Relaxed surfaces of BaSr3O8 (Cmmm)

Miller indices refer to the conventional cell with roughly a = 13.3 Å, b = 7.2 Å, c = 3.6 Å. A slab's termination, or an adsorbate's site, needn't be the most stable one. Unless it was free, the lattice is the bulk crystal's, which may come from another functional.

A (100) slab (2 Ba, 16 O and 6 Sr atoms), relaxed in r2SCAN+rVV10 with the first 12 atoms held:
24
Lattice="3.5859 0 0 0 7.201 0 0 0 27.3164" pbc="T T F"
O 0 0 11.248
O 0 3.601 11.24
Sr 1.793 1.8 11.986
Sr 1.793 5.401 11.986
O 0 0 12.732
O 0 3.601 12.724
O 1.793 1.69 14.584
O 1.793 5.511 14.584
Sr 0 0 15.328
Ba 0 3.601 15.328
O 1.793 1.69 16.072
O 1.793 5.511 16.072
O 1.793 1.927 7.909
O 1.793 5.274 7.909
Ba 0 0 8.617
Sr 0 3.601 8.738
O 1.793 1.884 9.406
O 1.793 5.317 9.406
O 0 0 17.932
O 0 3.601 17.939
Sr 1.793 1.786 18.624
Sr 1.793 5.415 18.624
O 0 0 19.435
O 0 3.601 19.437

A (021) slab (5 Ba, 40 O and 15 Sr atoms), relaxed in r2SCAN+rVV10 with the first 12 atoms held:
60
Lattice="8.3966 0 0 2.246 8.0906 0 0 0 26.1186" pbc="T T F"
O 4.688 3.649 12.982
O 5.872 4.549 12.982
O 0.646 0.38 13.137
O 4.792 0.438 13.059
Sr 2.667 2.014 13.059
Ba 6.865 2.014 13.059
O 8.938 3.59 13.059
O 1.723 4.489 13.059
Sr 3.79 6.06 13.059
Sr 7.988 6.06 13.059
O 5.857 7.631 13.059
O 10.104 7.57 13.137
O 0.534 0.53 7.867
Ba 3.783 6.069 7.888
O 9.989 7.718 7.867
Sr 6.844 2.043 8.012
O 4.766 3.542 7.984
O 5.955 4.446 7.984
O 1.661 4.538 8.034
O 5.825 7.704 8.034
Sr 2.66 2.035 8.104
Sr 7.97 6.072 8.104
O 4.834 0.403 8.159
O 8.961 3.54 8.159
O 6.214 1.641 10.428
O 7.399 2.542 10.428
Ba 0 0 10.479
O 3.247 2.493 10.524
Sr 1.139 4.059 10.545
Sr 5.316 4.052 10.484
O 3.24 5.556 10.533
O 7.372 5.628 10.524
O 4.422 6.455 10.533
Sr 6.426 8.079 10.545
O 2.088 1.566 10.558
O 8.575 6.497 10.558
O 2.087 1.536 15.594
O 3.245 2.463 15.561
Sr 1.154 4.041 15.574
Ba 5.334 4.029 15.64
O 7.402 5.622 15.561
O 3.158 5.665 15.586
O 8.604 6.491 15.594
O 4.34 6.563 15.586
Sr 2.264 8.067 15.634
Sr 6.44 8.06 15.574
O 6.332 1.487 15.691
O 7.516 2.387 15.691
O 4.769 0.489 17.96
Sr 2.674 1.994 18.014
O 8.896 3.626 17.96
Sr 8.006 6.048 18.014
O 0.568 0.487 18.134
Sr 6.887 1.986 18.106
O 1.754 4.415 18.085
O 5.919 7.581 18.085
O 10.021 7.674 18.134
Ba 3.797 6.05 18.231
O 4.8 3.499 18.251
O 5.987 4.402 18.251

A (100) slab (3 Ba, 24 O and 9 Sr atoms), relaxed in r2SCAN+rVV10 with the first 16 atoms held:
36
Lattice="3.5859 0 0 0 7.201 0 0 0 34.0008" pbc="T T F"
O 0 0 12.732
O 0 3.601 12.724
O 1.793 1.69 14.584
O 1.793 5.511 14.584
Sr 0 0 15.328
Ba 0 3.601 15.328
O 1.793 1.69 16.072
O 1.793 5.511 16.072
O 0 0 17.924
O 0 3.601 17.932
Sr 1.793 1.8 18.67
Sr 1.793 5.401 18.67
O 0 0 19.408
O 0 3.601 19.416
O 1.793 1.911 21.269
O 1.793 5.291 21.269
O 1.793 1.93 7.909
O 1.793 5.271 7.909
Ba 0 0 8.61
Sr 0 3.601 8.744
O 1.793 1.879 9.406
O 1.793 5.322 9.406
O 0 0 11.245
O 0 3.601 11.246
Sr 1.793 1.792 11.984
Sr 1.793 5.409 11.984
Ba 0 0 22.019
Sr 0 3.601 22.016
O 1.793 1.912 22.754
O 1.793 5.289 22.754
O 0 0 24.627
O 0 3.601 24.62
Sr 1.793 1.814 25.31
Sr 1.793 5.387 25.31
O 0 0 26.125
O 0 3.601 26.122
